Relaxed structures: amorphous SiO2/HfO2 with an oxide layer of 75% Mg and 25% Sm

Each slab has the added oxide between SiO2 below and HfO2 above. Learned potentials melted, quenched and relaxed it. DFT then relaxed only its middle, for up to 12 steps.

A slab (Hf24Mg6O105Si24Sm2), relaxed in r2SCAN:
161
Lattice="10.5 0 0 0 10.5 0 0 0 28" pbc="T T F"
O 2.17 0.05 5.228
O 9.89 1.242 5.187
O 4.675 0.869 5.253
O 7.197 1.579 5.43
O 4.207 8.718 5.589
O 5.341 3.475 5.708
Si 0.76 0.581 5.88
Si 3.661 10.243 5.858
Si 5.706 1.906 5.973
O 4.379 6.017 5.967
O 2.787 3.875 6.069
Si 8.631 1.666 6.18
Si 4.265 4.461 6.422
Si 4.683 7.5 6.58
O 0.191 9.733 6.587
O 0.354 4.46 6.738
O 1.183 1.843 6.806
O 8.65 3.185 6.769
O 6.298 7.531 6.841
Si 1.56 3.396 7.017
O 8.454 5.859 7.144
O 8.646 0.603 7.423
Si 9.352 4.511 7.373
O 3.704 10.429 7.483
O 5.608 1.663 7.59
Si 7.62 7.162 7.728
O 8.622 8.437 7.725
Si 9.533 9.768 7.73
O 3.813 7.754 7.936
O 4.452 4.374 8.046
Si 4.726 0.668 8.513
O 2.054 3.38 8.562
O 9.582 4.357 8.969
Si 3.064 4.496 9.134
O 5.268 9.768 9.132
O 10.467 9.856 9.114
O 7.1 6.97 9.232
Si 4.133 8.573 9.322
O 4.015 1.457 9.729
O 1.721 5.405 9.667
O 2.63 9.036 9.703
Si 0.18 4.833 10.151
Si 1.204 9.675 10.17
O 3.944 4.341 10.438
O 4.895 7.783 10.561
Si 6.636 7.642 10.65
O 1.7 0.619 10.789
O 9.963 5.928 11.033
O 7.189 9.091 11.029
Si 3.243 1.038 11.111
O 0.26 3.429 11.079
O 0.69 8.685 11.335
O 6.86 6.562 11.795
O 8.246 3.415 11.994
Si 3.975 3.901 11.958
Mg 8.4 5.514 12.006
O 4.022 10.444 11.997
O 3.321 2.39 12.089
O 5.561 3.687 12.25
Mg 8.068 10.328 12.206
O 9.651 1.159 12.31
Si 9.838 2.777 12.25
Si 6.875 2.879 12.729
Mg 4.859 8.67 12.652
O 6.662 1.283 12.783
O 3.222 5.033 12.826
Si 0.453 8.205 12.843
O 9.32 8.398 13.077
O 1.063 6.719 13.269
Mg 4.688 1.051 13.517
O 10.287 3.244 13.739
Si 2.645 6.295 13.702
O 3.477 7.66 13.672
O 6.71 8.439 13.693
O 1.149 9.298 13.835
O 8.612 6.072 13.935
Si 8.131 7.611 13.94
Mg 0.283 0.671 13.964
O 7 3.397 14.278
O 4.687 9.782 14.51
O 2.117 1.093 14.713
O 4.476 2.674 14.769
O 9.268 0.082 15.068
Si 5.648 3.763 15.17
Sm 0 5.087 15.176
O 2.424 5.699 15.204
Hf 2.702 9.54 15.21
O 5.145 5.262 15.272
O 8.136 8.099 15.525
Hf 6.227 9.041 15.69
Sm 8.199 1.857 16.024
Hf 2.921 2.256 16.137
O 3.749 0.375 16.546
O 9.195 3.872 16.487
O 2.984 7.995 16.546
O 6.727 0.176 16.605
O 6.273 3.255 16.56
O 1.382 3.554 16.597
O 0.102 7.418 16.638
Hf 9.485 9.193 16.643
O 1.056 9.897 16.633
Hf 3.914 6.077 16.714
O 5.597 7.459 16.824
O 3.85 3.948 17.384
O 9.376 0.544 17.635
Hf 1.493 7.844 18.005
O 7.899 8.718 18.028
O 2.39 5.973 18.131
O 2.441 1.786 18.182
Hf 0.78 0.469 18.409
Hf 5.815 3.765 18.395
Hf 8.998 4.018 18.43
O 7.528 5.4 18.445
Hf 4.063 0.189 18.491
O 7.633 2.5 18.512
Hf 1.82 3.974 18.495
Hf 6.65 7.306 18.569
Mg 7.706 0.363 18.745
O 2.432 9.588 18.754
O 0.105 5.206 18.898
O 5.112 5.72 18.851
O 10.494 9.071 18.91
O 5.06 1.984 18.992
O 0.1 2.434 18.973
O 5.334 9.171 18.975
O 3.692 0.385 20.582
O 8.942 0.382 20.575
O 3.701 3.878 20.581
O 8.952 3.872 20.577
O 3.694 7.387 20.585
O 8.945 7.381 20.578
O 0.97 0.382 20.776
O 6.22 0.381 20.777
O 0.979 3.879 20.769
O 6.228 3.88 20.769
O 0.972 7.381 20.776
O 6.22 7.382 20.779
Hf 5.107 2.132 21.064
Hf 10.357 2.131 21.061
Hf 5.112 5.629 21.066
Hf 10.363 5.627 21.06
Hf 5.105 9.133 21.07
Hf 10.357 9.132 21.062
Hf 2.441 0.383 22.166
Hf 7.693 0.38 22.162
Hf 2.444 3.879 22.163
Hf 7.696 3.876 22.16
Hf 2.443 7.381 22.167
Hf 7.695 7.379 22.163
O 3.736 2.132 22.539
O 8.986 2.126 22.535
O 3.739 5.63 22.534
O 8.99 5.626 22.528
O 3.734 9.137 22.542
O 8.986 9.131 22.533
O 1.293 2.135 22.591
O 6.545 2.133 22.59
O 1.299 5.629 22.59
O 6.551 5.628 22.59
O 1.293 9.132 22.589
O 6.546 9.131 22.593

A slab (Hf24Mg6O105Si24Sm2), relaxed in r2SCAN:
161
Lattice="10.5 0 0 0 10.5 0 0 0 28" pbc="T T F"
O 2.688 8.373 5.031
O 8.114 7.74 5.128
O 5.634 8.903 5.07
O 8.917 5.226 5.363
O 0.233 7.231 5.352
O 9.83 2.774 5.575
O 2.514 5.866 5.7
Si 4.132 8.754 5.732
O 7.098 3.295 5.779
Si 9.237 6.753 5.791
O 1.936 1.716 5.851
Si 1.753 7.309 5.878
Si 7.04 8.724 5.874
O 4.581 2.198 6.04
O 4.945 4.82 6.021
Si 8.638 3.799 6.076
O 7.721 10.191 6.094
O 3.812 10.216 6.34
O 10.269 0.332 6.447
Si 0.407 1.832 6.402
Si 5.612 3.394 6.444
Si 3.354 1.25 6.552
Si 3.883 5.871 6.596
O 4.424 7.41 6.621
Si 8.854 0.055 7.206
O 9.16 6.843 7.414
O 6.888 8.104 7.396
O 1.863 7.658 7.498
O 8.757 3.938 7.703
O 0.353 2.418 7.941
O 5.71 3.415 8.049
O 3.043 1.366 8.12
O 8.46 1.379 8.056
O 3.432 5.638 8.151
Si 8.254 7.881 8.268
O 9.001 9.326 8.251
Si 9.342 2.672 8.534
Si 2.546 6.866 8.776
O 3.775 7.727 9.43
Si 2.61 2.39 9.46
Si 5.578 3.242 9.619
O 1.636 3.732 9.628
O 7.997 7.351 9.737
O 1.456 6.339 9.796
O 6.289 1.858 10.031
O 4.013 3.005 10.029
O 9.232 2.471 10.161
O 5.069 9.976 10.273
O 2.359 9.455 10.414
O 10.323 0.031 10.541
O 6.031 4.514 10.469
O 2.008 1.454 10.618
Si 3.869 8.874 10.559
Si 1.489 4.979 10.7
O 7.766 0.07 10.82
Si 6.139 0.522 10.918
Si 9.124 1.058 11.012
Mg 7.009 6.183 11.042
Si 1.393 0.039 11.07
Mg 8.379 8.627 11.181
O 0.169 5.18 11.636
Mg 4.521 4.518 11.839
O 2.668 4.924 11.78
O 6.711 8.104 11.952
O 4.094 8.223 12.009
O 9.774 7.819 12.2
O 5.723 0.874 12.42
O 8.289 5.588 12.484
O 9.236 1.214 12.611
Si 9.771 6.251 12.598
O 5.529 6.01 12.666
O 1.363 10.319 12.662
Si 5.429 7.655 12.805
O 5.353 3.404 13.289
Mg 6.917 4.77 13.555
Mg 1.76 5.215 13.566
Si 5.453 1.812 13.745
Hf 10.321 0.005 13.829
O 0.025 6.087 14.046
O 3.179 6.344 14.297
O 5.308 8.153 14.326
O 4.033 1.359 14.405
O 2.38 3.662 14.558
O 6.651 1.696 14.798
O 0.783 1.027 15.184
O 9.913 9.262 15.276
Sm 4.331 4.738 15.352
O 6.636 4.984 15.428
Hf 3.624 7.884 15.449
Hf 2.581 2.015 15.55
Mg 0.087 7.292 15.599
O 1.769 8.499 15.678
Hf 0.906 10.008 16.721
O 3.716 3.078 16.812
O 3.7 6.416 16.816
Sm 7.07 1.804 16.947
O 2.739 0.265 16.953
O 8.509 6.914 17.049
O 4.779 8.821 16.98
O 8.697 3.477 17.093
Hf 7.369 5.104 17.278
O 0.805 6.27 17.316
O 7.736 10.139 17.306
O 1.127 3.526 17.551
Hf 6.768 8.381 17.681
O 10.46 1.047 17.917
O 6.033 3.741 17.961
O 6.053 6.491 18.016
O 0.009 8.826 18.136
Si 1.447 4.999 18.151
O 5.368 1.212 18.311
Hf 9.848 3.11 18.637
Hf 4.022 10.22 18.59
Hf 4.344 2.921 18.677
Hf 9.708 6.806 18.71
Hf 4.216 7.077 18.666
Hf 9.134 10.283 18.752
O 2.933 5.11 18.957
O 8.351 5.171 19.13
O 2.882 8.54 19.127
O 3.006 1.483 19.249
O 8.321 1.65 19.171
O 8.222 8.397 19.213
O 5.531 8.726 19.215
O 0.309 5.014 19.332
O 4.145 3.301 20.811
O 9.396 3.294 20.814
O 4.152 6.794 20.811
O 9.4 6.796 20.811
O 4.15 10.292 20.814
O 9.399 10.293 20.813
O 1.62 3.295 21.009
O 6.87 3.295 21.008
O 1.626 6.797 21.003
O 6.875 6.796 21.011
O 1.624 10.295 21.009
O 6.874 10.294 21.005
Hf 2.736 1.546 21.298
Hf 7.988 1.545 21.297
Hf 2.739 5.046 21.295
Hf 7.987 5.045 21.297
Hf 2.743 8.546 21.297
Hf 7.992 8.545 21.298
Hf 0.15 3.294 22.397
Hf 5.4 3.295 22.395
Hf 0.157 6.795 22.393
Hf 5.404 6.795 22.397
Hf 0.154 10.293 22.397
Hf 5.407 10.293 22.395
O 1.3 1.544 22.824
O 6.55 1.543 22.82
O 9.359 1.546 22.77
O 4.111 1.551 22.766
O 1.301 5.045 22.819
O 4.107 5.048 22.772
O 6.549 5.044 22.822
O 9.36 5.048 22.768
O 1.307 8.543 22.82
O 4.116 8.544 22.771
O 6.557 8.546 22.823
O 9.366 8.546 22.771

A slab (Hf24Mg6O105Si24Sm2), relaxed in r2SCAN:
161
Lattice="10.5 0 0 0 10.5 0 0 0 29" pbc="T T F"
O 8.064 9.692 5.474
O 6.904 7.275 5.715
O 8.141 2.042 5.915
O 1.685 6.778 5.985
O 9.667 7.594 5.99
O 1.143 9.414 5.979
O 4.306 6.373 6.112
Si 8.178 8.204 6.179
O 1.596 1.596 6.293
O 2.412 4.269 6.353
Si 8.206 0.493 6.469
Si 0.683 7.931 6.513
Si 2.838 5.842 6.639
O 10.346 3.455 6.668
Si 5.647 7.048 6.767
Si 0.858 0.258 6.861
Si 1.409 3.101 6.926
O 9.749 0.4 6.983
Si 8.802 3.103 6.992
O 8.108 4.556 7.167
O 5.395 8.51 7.497
O 6.993 0.261 7.564
O 7.948 8.412 7.8
O 6.148 6.028 7.916
O 0.767 7.976 8.143
O 2.857 6.079 8.233
Si 6.639 9.309 8.232
O 8.52 2.298 8.388
O 1.36 10.481 8.384
O 1.627 2.932 8.513
Si 7.375 5.182 8.484
Si 0.899 9.18 9.234
O 6.852 3.969 9.418
O 8.213 6.243 9.372
Si 2.856 5.406 9.682
Si 7.89 2.795 9.783
O 3.49 3.914 9.825
O 6.899 8.789 9.783
O 3.215 1.172 9.909
Si 2.482 2.598 9.873
O 10.069 9.471 10.121
O 2.101 9.104 10.301
O 1.387 5.435 10.435
Si 7.581 7.394 10.359
O 4.619 9.5 10.412
O 7.128 1.598 10.503
Si 3.264 10.225 10.705
O 8.993 3.442 10.791
O 3.49 6.369 10.917
O 6.389 6.745 11.232
O 1.624 2.593 11.258
Mg 4.809 7.866 11.335
O 8.776 7.691 11.428
Si 9.415 9.184 11.597
Si 2.108 5.949 11.832
O 8.126 10.125 11.853
Si 7.364 0.996 11.979
O 3.023 10.477 12.313
Si 8.975 3.484 12.411
O 5.924 0.837 12.658
O 2.512 4.587 12.669
Si 1.544 3.214 12.757
O 1.457 6.968 12.789
O 8.301 2.038 12.875
Mg 6.815 5.978 12.934
O 10.285 9.345 12.908
O 10.483 3.617 12.969
O 8.023 4.522 13.182
O 4.544 8.581 13.33
O 4.886 6.035 13.588
Si 3.458 9.835 13.734
Mg 4.094 4.301 13.991
O 2.177 2.575 14.061
Si 5.59 1.261 14.196
O 5.448 2.869 14.317
Si 5.178 7.427 14.385
O 6.816 7.394 14.438
Sm 0.579 8.084 14.429
O 4.272 0.437 14.634
O 2.287 9.311 14.658
O 6.844 0.853 15.122
Sm 7.696 3.132 15.321
O 9.347 4.903 15.716
Mg 8.316 10.21 15.66
O 3.49 4.652 15.807
Mg 7.923 6.413 15.823
O 4.508 7.787 15.804
Mg 2.229 3.079 15.905
O 9.233 8.167 15.929
O 9.272 1.485 16.015
O 6.492 4.93 16.098
Hf 4.855 4.575 17.178
O 3.395 2.67 17.446
O 0.821 3.096 17.401
O 5.956 2.723 17.549
Hf 10.014 4.8 17.497
O 0.677 6.579 17.552
O 5.886 9.992 17.629
O 8.567 10.007 17.621
O 3.331 10.084 17.579
Hf 4.601 8.411 17.672
O 0.532 9.981 17.697
Hf 9.798 1.265 17.876
O 8.508 6.26 17.915
O 5.402 6.503 17.909
Hf 9.748 8.255 17.926
Hf 4.551 1.144 18.025
O 8.725 3.343 18.073
O 3.157 4.86 18.827
O 3.057 8.036 18.945
Hf 2.069 3.011 19.085
Hf 1.955 9.97 19.097
Hf 7.149 2.859 19.179
Hf 1.893 6.404 19.175
Hf 6.958 6.602 19.184
Hf 7.239 9.983 19.17
O 8.376 1.21 19.383
O 8.315 8.25 19.384
O 3.173 1.237 19.504
O 0.679 1.345 19.536
O 5.854 1.204 19.649
O 0.619 4.71 19.591
O 6.268 4.688 19.591
O 0.608 8.234 19.633
O 5.804 8.327 19.61
O 1.804 2.994 21.276
O 7.059 2.991 21.284
O 1.808 6.49 21.275
O 7.059 6.484 21.28
O 1.804 9.987 21.275
O 7.053 9.993 21.282
O 4.529 2.99 21.469
O 9.78 2.994 21.48
O 4.532 6.49 21.477
O 9.78 6.494 21.472
O 4.527 9.993 21.477
O 9.773 9.99 21.467
Hf 0.389 1.24 21.756
Hf 5.644 1.242 21.767
Hf 0.394 4.744 21.761
Hf 5.646 4.739 21.763
Hf 0.393 8.244 21.757
Hf 5.642 8.242 21.764
Hf 3.056 2.99 22.859
Hf 8.307 2.991 22.87
Hf 3.056 6.489 22.863
Hf 8.309 6.49 22.865
Hf 3.053 9.99 22.862
Hf 8.307 9.99 22.864
O 1.757 1.24 23.228
O 7.01 1.244 23.243
O 1.758 4.745 23.238
O 7.01 4.74 23.242
O 1.76 8.242 23.232
O 7.013 8.24 23.234
O 4.198 1.245 23.288
O 9.452 1.236 23.284
O 4.2 4.736 23.283
O 9.454 4.745 23.288
O 4.202 8.24 23.288
O 9.455 8.243 23.285

A slab (Hf24Mg6O105Si24Sm2), relaxed in r2SCAN:
161
Lattice="10.5 0 0 0 10.5 0 0 0 29" pbc="T T F"
O 3.106 8.949 5.497
O 0.48 10.253 5.526
O 5.95 8.423 5.649
O 4.925 0.256 5.978
O 8.492 9.428 6.085
O 8.967 1.576 6.227
Si 4.584 9.181 6.175
Si 1.683 9.349 6.22
O 7.892 6.78 6.324
Si 9.61 0.079 6.405
Si 7.364 8.308 6.493
O 0.907 7.991 6.614
O 6.48 2.259 6.741
O 8.209 4.13 6.917
O 10.202 5.732 7.036
Si 8.014 2.541 7.149
Si 5.309 1.259 7.182
Si 8.597 5.654 7.267
O 2.145 10.183 7.532
O 3.987 2.076 7.551
Si 0.682 6.831 7.692
O 4.511 8.769 7.769
O 10.131 0.107 7.962
O 2.105 6.207 8.064
O 7.072 8.589 8.076
O 5.833 0.377 8.445
Si 1.116 0.447 8.525
O 1.533 2.036 8.511
O 8.243 2.182 8.721
Si 3.064 2.583 8.749
Si 5.747 9.278 8.715
O 3.358 4.165 8.816
O 8.265 6.064 8.817
O 0.012 7.313 9.097
Si 2.675 5.5 9.383
Si 9.16 6.839 9.92
O 9.633 4.005 9.963
O 1.209 10.251 9.987
O 3.575 1.879 10.112
Si 8.879 2.558 10.19
O 5.498 8.854 10.19
O 3.665 6.445 10.265
O 1.525 5.002 10.432
O 10.263 1.744 10.502
O 8.143 7.869 10.632
Si 0.16 0.318 11.097
Si 0.092 4.664 11.061
O 9.182 10.134 11.127
O 9.715 6.061 11.328
O 7.951 2.546 11.47
Si 4.012 1.636 11.631
Si 5.34 9.296 11.704
O 4.307 0.024 11.846
Si 8.288 8.996 11.784
Si 3.694 6.787 11.858
O 5.18 2.59 12.147
O 6.834 9.603 12.248
O 4.703 7.987 12.37
O 0.804 0.154 12.534
O 0.243 3.853 12.46
O 2.301 7.056 12.546
O 4.458 5.498 12.614
O 2.84 1.963 12.701
Mg 6.869 2.543 13.024
O 9.05 8.403 13.072
Mg 3.794 3.601 13.262
Mg 8.761 6.488 13.404
Mg 2.566 0.166 13.53
O 6.949 5.994 13.655
Mg 10.274 9.716 13.84
Si 0.801 3.908 13.984
Si 5.46 5.602 13.958
O 2.264 4.517 14.092
Mg 2.542 6.435 14.312
O 5.259 4.095 14.542
O 10.217 5.002 14.629
O 4.219 0.034 14.66
O 1.473 9.43 14.726
O 0.769 2.555 14.887
O 7.023 2.196 15.025
O 4.559 6.542 14.995
O 9.683 0.515 15.223
O 9.071 7.042 15.403
O 7.28 9.628 15.375
O 1.245 6.854 15.731
Hf 5.229 9.482 15.803
Si 10.316 6.087 15.864
Si 0.256 1.486 15.999
Hf 7.901 1.068 16.316
O 3.587 8.369 16.432
Hf 1.588 8.847 16.524
Hf 8.138 8.346 16.638
Sm 5.474 3.311 16.674
O 1.436 0.696 16.836
O 3.51 4.61 16.982
O 9.691 2.172 17.051
Hf 4.294 6.53 17.065
O 6.255 7.761 17.063
O 5.829 0.279 17.201
O 10.019 5.454 17.318
O 10.262 8.298 17.452
O 8.647 10.09 17.541
O 5.958 5.354 17.641
O 7.193 2.268 18.046
O 2.402 6.511 18.226
O 4.202 2.167 18.404
O 2.349 9.442 18.406
Hf 2.552 0.953 18.825
O 1.533 2.706 18.831
Hf 2.635 4.444 18.764
O 8.206 7.747 18.849
Hf 5.971 0.984 19.08
Hf 9.861 6.404 19.097
Hf 6.47 6.601 19.083
O 4.63 7.51 19.058
Hf 9.596 9.47 19.165
Sm 9.828 2.71 19.252
O 0.513 0.332 19.626
Hf 2.689 7.904 19.585
O 0.672 4.959 19.713
O 8.044 5.305 19.672
O 4.258 10.489 19.744
O 4.197 4.962 19.76
O 0.538 7.941 19.798
O 7.762 10.487 19.766
O 2.533 1.315 21.318
O 6.034 1.315 21.322
O 9.534 1.316 21.321
O 2.535 6.567 21.327
O 6.035 6.563 21.324
O 9.538 6.567 21.324
O 2.538 4.04 21.517
O 6.037 4.036 21.518
O 9.538 4.04 21.521
O 2.538 9.288 21.52
O 6.038 9.286 21.516
O 9.536 9.288 21.518
Hf 0.787 5.155 21.809
Hf 4.288 5.153 21.807
Hf 7.787 5.152 21.806
Hf 0.786 10.403 21.802
Hf 4.288 10.401 21.802
Hf 7.788 10.402 21.805
Hf 2.537 2.564 22.904
Hf 6.036 2.564 22.907
Hf 9.537 2.564 22.907
Hf 2.536 7.817 22.912
Hf 6.037 7.815 22.908
Hf 9.536 7.816 22.909
O 0.786 1.27 23.274
O 4.286 1.269 23.272
O 7.787 1.268 23.279
O 0.789 3.71 23.331
O 4.287 3.71 23.332
O 7.785 3.71 23.333
O 0.786 6.521 23.283
O 4.288 6.519 23.28
O 7.787 6.52 23.277
O 0.786 8.963 23.331
O 4.288 8.962 23.332
O 7.785 8.961 23.332

A slab (Hf24Mg6O105Si24Sm2), relaxed in r2SCAN:
161
Lattice="10.5 0 0 0 10.5 0 0 0 29" pbc="T T F"
O 5.563 3.87 5.446
O 8.309 4.967 5.46
O 2.836 3.386 5.68
O 0.028 6.51 5.719
O 0.514 9.245 5.835
O 0.252 3.848 5.943
O 1.137 1.319 6.138
Si 7.028 4.199 6.148
Si 9.777 5.136 6.182
O 6.629 0.207 6.34
Si 4.324 3.213 6.322
O 9.182 0.542 6.359
O 7.637 2.713 6.356
Si 1.472 2.885 6.416
O 4.456 1.588 6.451
Si 0.607 7.782 6.55
O 4.326 9.26 6.499
Si 0.201 0.11 6.671
Si 5.103 0.162 6.892
Si 7.81 1.194 6.856
O 2.194 7.564 6.868
O 6.644 5.121 7.443
Si 3.623 8.075 7.438
O 4.365 4.037 7.744
O 4.559 6.758 7.652
O 9.522 5.233 7.769
O 10.154 7.907 7.873
O 1.792 2.909 8.008
Si 5.218 5.362 8.211
O 0.399 10.289 8.292
O 5.194 0.178 8.5
O 7.838 1.337 8.457
O 3.38 8.829 8.864
Si 10.381 8.952 9.105
Si 9.565 4.95 9.324
Si 1.196 2.993 9.537
Si 8.65 2.121 9.645
O 8.377 3.788 9.602
Si 4.495 9.783 9.638
O 10.283 2.048 9.668
O 0.524 4.476 9.757
O 5.209 5.13 9.779
O 0.964 8.222 10.002
O 9.144 6.214 10.202
O 9.22 9.38 10.198
O 5.593 8.902 10.415
O 2.424 2.869 10.519
Mg 6.813 4.612 10.742
O 3.661 0.092 10.8
O 7.8 1.699 10.934
Mg 4.049 3.801 10.886
O 6.884 6.813 11.081
Si 8.396 6.474 11.623
Sm 2.319 8.395 11.611
Si 5.748 7.838 11.657
Si 9.405 9.266 11.842
O 4.314 7.163 11.905
O 5.644 3.745 11.998
O 5.721 0.538 12.251
Si 7.282 0.993 12.309
O 8.136 5.061 12.342
O 9.068 7.731 12.348
Si 4.1 0.477 12.388
O 0.369 9.589 12.454
O 8.3 10.244 12.506
O 3.662 1.917 13.061
O 6.269 8.433 13.064
O 3.21 9.891 13.189
O 2.126 6.919 13.259
O 7.483 2.059 13.483
Hf 6.603 4.127 13.703
O 1.67 4.38 13.87
Mg 4.096 6.707 13.873
O 0.505 2.053 14.099
O 5.956 5.97 14.096
Si 1.561 5.932 14.376
Sm 1.097 10.333 14.474
Si 4.079 2.204 14.633
Mg 9.074 2.186 14.604
O 5.118 3.383 14.847
O 0.073 6.203 14.84
Si 1.293 3.185 14.908
O 8.228 3.932 15.019
Hf 6.594 7.802 14.951
O 4.645 0.819 15.24
O 9.483 0.471 15.427
O 2.715 2.575 15.515
O 2.769 6.005 15.491
O 4.759 7.683 15.699
O 0.663 8.7 15.825
O 7.194 9.609 15.802
Hf 9.213 5.325 15.92
O 7.962 6.807 15.932
O 0.395 3.699 16.166
Si 8.424 10.444 16.498
Hf 5.653 0.584 16.907
Hf 3.735 6.685 17.089
O 7.549 1.182 17.16
O 4.942 5.028 17.59
O 1.917 10.465 17.573
Hf 0.669 8.936 17.696
O 5.326 9.373 17.725
O 9.219 9.747 17.751
O 9.365 5.046 17.889
O 4.532 1.754 18.088
O 2.259 5.136 18.069
O 2.278 7.7 18.05
Hf 3.595 3.486 18.222
Mg 0.559 3.906 18.162
O 1.93 2.514 18.846
O 4.412 7.042 19.244
O 7.106 7.069 19.227
O 0.016 7.384 19.201
Hf 2.323 0.57 19.375
Hf 5.742 5.505 19.441
Hf 8.922 6.073 19.511
Hf 5.65 8.751 19.493
Hf 1.746 6.381 19.566
Mg 9.068 10.432 19.612
O 0.559 10.102 19.835
O 4.103 4.277 19.958
O 7.481 4.619 19.974
O 0.376 4.895 19.969
O 7.319 9.721 19.997
O 3.882 9.83 19.977
O 2.154 0.639 21.595
O 5.659 0.636 21.594
O 9.157 0.64 21.595
O 2.163 5.889 21.608
O 5.662 5.888 21.608
O 9.165 5.893 21.614
O 2.158 3.362 21.8
O 5.661 3.361 21.797
O 9.16 3.365 21.803
O 2.163 8.609 21.792
O 5.661 8.607 21.793
O 9.162 8.612 21.801
Hf 0.411 4.48 22.096
Hf 3.91 4.477 22.088
Hf 7.41 4.479 22.094
Hf 0.412 9.727 22.077
Hf 3.911 9.726 22.075
Hf 7.41 9.725 22.079
Hf 2.157 1.887 23.183
Hf 5.659 1.887 23.182
Hf 9.157 1.887 23.184
Hf 2.164 7.143 23.19
Hf 5.661 7.141 23.191
Hf 9.164 7.144 23.197
O 3.909 0.594 23.546
O 0.406 0.592 23.552
O 7.407 0.593 23.551
O 0.408 3.034 23.617
O 3.908 3.035 23.612
O 7.407 3.034 23.616
O 0.419 5.846 23.572
O 3.914 5.846 23.563
O 7.412 5.846 23.569
O 0.415 8.29 23.61
O 3.912 8.291 23.611
O 7.41 8.289 23.612

A slab (Hf24Mg6O105Si24Sm2), relaxed in r2SCAN:
161
Lattice="10.5 0 0 0 10.5 0 0 0 28" pbc="T T F"
O 8.124 0.929 5.245
O 9.106 3.44 5.446
O 7.974 6.078 5.389
O 0.269 1.223 5.517
O 7.489 8.835 5.463
O 5.513 0.102 5.559
Si 9.298 1.867 5.883
Si 7.098 10.354 5.907
O 2.879 0.58 6.058
Si 7.268 7.373 6.143
O 4.642 2.486 6.15
Si 8.251 4.642 6.168
O 5.643 7.14 6.183
O 1.047 9.253 6.322
Si 1.318 0.357 6.438
Si 4.408 0.924 6.442
O 6.774 4.021 6.368
O 4.247 4.987 6.405
O 2.831 7.26 6.501
Si 5.257 3.793 6.837
Si 4.265 6.544 6.825
Si 1.547 7.996 7.228
O 7.22 0.104 7.519
O 9.171 1.807 7.504
O 0.276 7.023 7.511
O 9.016 5.047 7.557
O 8.074 7.434 7.576
O 4.71 0.629 8.032
O 1.049 0.831 7.975
Si 9.333 6.546 8.131
O 5.75 8.758 8.335
O 5.366 3.629 8.449
O 4.401 6.579 8.447
O 2.059 8.61 8.636
Si 6.03 10.327 8.573
Si 10.263 1.562 8.656
O 2.837 3.448 9.009
Si 5.073 7.712 9.384
O 0.281 2.832 9.49
Si 4.316 3.306 9.608
O 9.79 0.39 9.683
O 9.292 6.788 9.724
O 6.395 0.234 10.109
Si 1.646 3.429 10.164
Si 2.413 8.616 10.205
O 4.396 1.823 10.31
O 6.127 6.987 10.328
O 4.024 8.615 10.276
O 1.288 4.967 10.487
O 4.678 4.375 10.762
O 1.739 10.016 10.86
Si 0.058 10.302 10.968
O 1.874 7.399 11.077
Si 5.649 1.219 11.188
Si 9.306 7.379 11.235
O 9.898 8.883 11.299
O 2.18 2.682 11.488
O 6.486 2.563 11.589
Si 1.301 6.015 11.716
Si 6.462 6.698 11.891
Si 5.643 3.925 11.995
O 6.871 5.046 12.029
O 7.92 7.408 12.047
O 10.454 0.946 12.071
Mg 2.977 0.951 12.094
O 10.228 6.341 12.063
O 4.962 0.608 12.501
O 5.292 7.039 12.867
O 1.982 5.471 13.034
O 4.697 3.833 13.273
Si 10.154 1.833 13.401
Mg 2.565 3.582 13.377
Mg 8.392 4.596 13.392
O 8.715 2.591 13.512
O 0.868 2.7 13.895
O 2.994 1.034 14.131
O 9.959 0.661 14.555
O 7.108 5.702 14.624
O 9.696 5.536 14.721
Sm 4.508 5.912 14.665
Hf 4.855 1.034 14.895
O 6.558 10.384 14.889
O 2.739 7.343 15.029
O 6.429 2.462 15.106
Mg 1.284 5.763 15.053
Mg 1.355 1.046 15.241
Hf 8.05 1.198 15.156
O 2.869 4.318 15.205
Si 8.387 5.979 15.55
O 8.47 7.451 16.307
O 4.378 10.114 16.465
O 4.497 2.17 16.637
O 4.768 7.383 16.608
Hf 2.886 8.39 16.67
O 1.212 10.003 16.698
O 8.48 10.231 16.746
O 1.297 2.209 16.791
O 8.389 2.355 16.784
O 8.14 4.916 16.812
O 0.957 7.441 16.765
Sm 6.459 8.842 16.764
O 4.875 4.749 16.851
O 1.078 4.797 16.938
Hf 6.429 3.4 17.025
Hf 2.858 3.565 17.072
Hf 10.013 8.763 17.187
Mg 10.116 3.427 17.388
Hf 4.567 0.763 18.347
Hf 4.778 6.136 18.344
O 2.945 7.192 18.327
Hf 1.292 0.85 18.396
Hf 8.305 0.944 18.44
O 6.419 1.953 18.376
Hf 1.117 6.112 18.41
Hf 8.201 6.072 18.521
O 6.552 7.201 18.451
O 9.824 7.314 18.619
O 10.031 1.911 18.702
O 2.981 2.004 18.655
O 6.392 9.99 18.724
O 6.514 4.644 18.839
O 2.972 4.732 18.786
O 2.977 9.945 18.794
O 9.992 9.914 18.833
O 9.905 4.754 18.902
O 1.206 0.582 20.5
O 4.705 0.589 20.497
O 8.206 0.589 20.499
O 1.209 5.832 20.504
O 4.706 5.84 20.502
O 8.205 5.841 20.504
O 1.208 3.306 20.695
O 4.707 3.314 20.698
O 8.21 3.315 20.692
O 1.206 8.556 20.685
O 4.707 8.562 20.699
O 8.206 8.563 20.697
Hf 2.956 4.427 20.987
Hf 6.458 4.431 20.983
Hf 9.96 4.429 20.986
Hf 2.955 9.676 20.978
Hf 6.456 9.679 20.984
Hf 9.957 9.678 20.98
Hf 1.206 1.838 22.085
Hf 4.705 1.841 22.083
Hf 8.207 1.845 22.081
Hf 1.206 7.093 22.084
Hf 4.706 7.091 22.088
Hf 8.206 7.095 22.089
O 2.955 0.546 22.451
O 9.955 0.548 22.452
O 6.453 0.551 22.454
O 2.954 2.988 22.515
O 6.459 2.991 22.507
O 9.957 2.99 22.512
O 2.959 5.799 22.458
O 6.455 5.8 22.456
O 9.957 5.801 22.457
O 2.951 8.241 22.51
O 6.457 8.242 22.516
O 9.96 8.243 22.508
